Relaxed surfaces of Ba2YReO6 (Fm-3m)

Miller indices refer to the conventional cell with roughly a = 8.4 Å. A slab's termination, or an adsorbate's site, needn't be the most stable one. Unless it was free, the lattice is the bulk crystal's, which may come from another functional.

A (100) slab (4 Ba, 12 O, 2 Re and 2 Y atoms, net moment 4 μB), relaxed in RPBE with the first 10 atoms held:
20
Lattice="6.0157 0 0 0 6.0157 0 0 0 22.3141" pbc="T T F"
Y 0 0 10.16
O 1.598 1.598 10.16
O 4.417 1.598 10.16
Re 3.008 3.008 10.16
O 1.598 4.417 10.16
O 4.417 4.417 10.16
O 3.008 3.008 12.154
Ba 3.008 0 12.287
Ba 0 3.008 12.287
O 0 0 12.421
O 0 0 7.977
Ba 3.008 0 8.236
Ba 0 3.008 8.236
O 3.008 3.008 8.197
Re 0 0 14.292
O 1.386 1.386 14.362
O 4.63 1.386 14.362
Y 3.008 3.008 14.377
O 1.386 4.63 14.362
O 4.63 4.63 14.362

A (100) slab (4 Ba, 12 O, 2 Re and 2 Y atoms, net moment 4 μB), relaxed in RPBE with the first 10 atoms held:
20
Lattice="6.0157 0 0 0 6.0157 0 0 0 22.3141" pbc="T T F"
O 1.386 1.386 6.702
O 4.63 1.386 6.702
Y 3.008 3.008 6.687
O 1.386 4.63 6.702
O 4.63 4.63 6.702
Re 0 0 6.772
O 0 0 8.643
Ba 3.008 0 8.777
Ba 0 3.008 8.777
O 3.008 3.008 8.91
O 1.589 1.589 10.935
O 4.427 1.589 10.935
O 1.589 4.427 10.935
O 4.427 4.427 10.935
Y 0 0 11.014
Re 3.008 3.008 10.956
Ba 3.008 0 12.865
Ba 0 3.008 12.865
O 3.008 3.008 12.915
O 0 0 13.171

A (100) slab with H added as an adsorbate (4 Ba, 1 H, 12 O, 2 Re and 2 Y atoms, net moment 3 μB), relaxed in RPBE with the first 10 atoms held:
21
Lattice="6.0157 0 0 0 6.0157 0 0 0 22.3141" pbc="T T F"
O 0 0 6.727
O 3.008 3.008 6.947
Ba 3.008 0 6.986
Ba 0 3.008 6.986
Y 0 0 8.91
O 1.598 1.598 8.91
O 4.417 1.598 8.91
Re 3.008 3.008 8.91
O 1.598 4.417 8.91
O 4.417 4.417 8.91
O 3.008 3.008 10.995
O 0 0 11.113
Ba 3.007 0 11.163
Ba 0 3.008 11.163
O 1.371 1.371 13.129
O 4.645 1.371 13.13
O 1.371 4.644 13.128
O 4.644 4.645 13.129
Re 0 0 13.166
Y 3.007 3.008 13.197
H 0.001 6.014 14.876

A (100) slab (4 Ba, 12 O, 2 Re and 2 Y atoms, net moment 4 μB), relaxed in RPBE with the first 10 atoms held:
20
Lattice="6.0157 0 0 0 6.0157 0 0 0 22.3141" pbc="T T F"
O 0 0 6.727
O 3.008 3.008 6.947
Ba 3.008 0 6.986
Ba 0 3.008 6.986
Y 0 0 8.91
O 1.598 1.598 8.91
O 4.417 1.598 8.91
Re 3.008 3.008 8.91
O 1.598 4.417 8.91
O 4.417 4.417 8.91
O 3.008 3.007 10.999
O 0 0 11.161
Ba 3.007 0 11.181
Ba 0 3.009 11.181
Re -0.001 0.001 13.053
O 1.385 1.386 13.148
O 4.63 1.386 13.148
O 1.385 4.63 13.147
O 4.63 4.63 13.148
Y 3.007 3.009 13.18
